Relaxed structures: Ca4Zr3O10

Hydrostatic pressure was applied to Ca4Zr3O10. The atoms and the lattice relaxed at each pressure.

Ca4Zr3O10 (I4/mmm), at 2 GPa, relaxed in HSE06 (VASP):
{"group": "I4/mmm", "cell": {"a": 4.086, "c": 28.208}, "sites": [["Ca", "4e", 0, 0, 0.2951], ["Ca", "4e", 0, 0, 0.4295], ["O", "4c", 0, 0.5, 0], ["O", "4e", 0, 0, 0.0724], ["O", "4e", 0, 0, 0.2182], ["O", "8g", 0, 0.5, 0.1442], ["Zr", "2a", 0, 0, 0], ["Zr", "4e", 0, 0, 0.1461]]}

Ca4Zr3O10 (I4/mmm), at 2 GPa, relaxed in PBEsol (VASP):
{"group": "I4/mmm", "cell": {"a": 4.082, "c": 28.086}, "sites": [["Ca", "4e", 0, 0, 0.2956], ["Ca", "4e", 0, 0, 0.4296], ["O", "4c", 0, 0.5, 0], ["O", "4e", 0, 0, 0.0726], ["O", "4e", 0, 0, 0.2189], ["O", "8g", 0, 0.5, 0.1444], ["Zr", "2a", 0, 0, 0], ["Zr", "4e", 0, 0, 0.1466]]}

Ca4Zr3O10 (I4/mmm), at 2 GPa, relaxed in r2SCAN (VASP):
{"group": "I4/mmm", "cell": {"a": 4.094, "c": 28.256}, "sites": [["Ca", "4e", 0, 0, 0.2954], ["Ca", "4e", 0, 0, 0.4295], ["O", "4c", 0, 0.5, 0], ["O", "4e", 0, 0, 0.0725], ["O", "4e", 0, 0, 0.2184], ["O", "8g", 0, 0.5, 0.1442], ["Zr", "2a", 0, 0, 0], ["Zr", "4e", 0, 0, 0.1462]]}

Ca4Zr3O10 (I4/mmm), at 4 GPa, relaxed in HSE06 (VASP):
{"group": "I4/mmm", "cell": {"a": 4.07, "c": 28.087}, "sites": [["Ca", "4e", 0, 0, 0.2953], ["Ca", "4e", 0, 0, 0.4295], ["O", "4c", 0, 0.5, 0], ["O", "4e", 0, 0, 0.0725], ["O", "4e", 0, 0, 0.2184], ["O", "8g", 0, 0.5, 0.1441], ["Zr", "2a", 0, 0, 0], ["Zr", "4e", 0, 0, 0.1462]]}

Ca4Zr3O10 (I4/mmm), at 4 GPa, relaxed in PBEsol (VASP):
{"group": "I4/mmm", "cell": {"a": 4.066, "c": 27.961}, "sites": [["Ca", "4e", 0, 0, 0.2958], ["Ca", "4e", 0, 0, 0.4295], ["O", "4c", 0, 0.5, 0], ["O", "4e", 0, 0, 0.0727], ["O", "4e", 0, 0, 0.2192], ["O", "8g", 0, 0.5, 0.1443], ["Zr", "2a", 0, 0, 0], ["Zr", "4e", 0, 0, 0.1467]]}

Ca4Zr3O10 (I4/mmm), at 4 GPa, relaxed in r2SCAN (VASP):
{"group": "I4/mmm", "cell": {"a": 4.078, "c": 28.134}, "sites": [["Ca", "4e", 0, 0, 0.2956], ["Ca", "4e", 0, 0, 0.4295], ["O", "4c", 0, 0.5, 0], ["O", "4e", 0, 0, 0.0725], ["O", "4e", 0, 0, 0.2187], ["O", "8g", 0, 0.5, 0.1441], ["Zr", "2a", 0, 0, 0], ["Zr", "4e", 0, 0, 0.1463]]}

Ca4Zr3O10 (I4/mmm), at 6 GPa, relaxed in HSE06 (VASP):
{"group": "I4/mmm", "cell": {"a": 4.055, "c": 27.972}, "sites": [["Ca", "4e", 0, 0, 0.2955], ["Ca", "4e", 0, 0, 0.4294], ["O", "4c", 0, 0.5, 0], ["O", "4e", 0, 0, 0.0725], ["O", "4e", 0, 0, 0.2186], ["O", "8g", 0, 0.5, 0.1441], ["Zr", "2a", 0, 0, 0], ["Zr", "4e", 0, 0, 0.1463]]}

Ca4Zr3O10 (I4/mmm), at 6 GPa, relaxed in PBEsol (VASP):
{"group": "I4/mmm", "cell": {"a": 4.05, "c": 27.843}, "sites": [["Ca", "4e", 0, 0, 0.296], ["Ca", "4e", 0, 0, 0.4295], ["O", "4c", 0, 0.5, 0], ["O", "4e", 0, 0, 0.0728], ["O", "4e", 0, 0, 0.2194], ["O", "8g", 0, 0.5, 0.1442], ["Zr", "2a", 0, 0, 0], ["Zr", "4e", 0, 0, 0.1468]]}

Ca4Zr3O10 (I4/mmm), at 6 GPa, relaxed in r2SCAN (VASP):
{"group": "I4/mmm", "cell": {"a": 4.063, "c": 28.017}, "sites": [["Ca", "4e", 0, 0, 0.2958], ["Ca", "4e", 0, 0, 0.4294], ["O", "4c", 0, 0.5, 0], ["O", "4e", 0, 0, 0.0726], ["O", "4e", 0, 0, 0.2189], ["O", "8g", 0, 0.5, 0.144], ["Zr", "2a", 0, 0, 0], ["Zr", "4e", 0, 0, 0.1464]]}
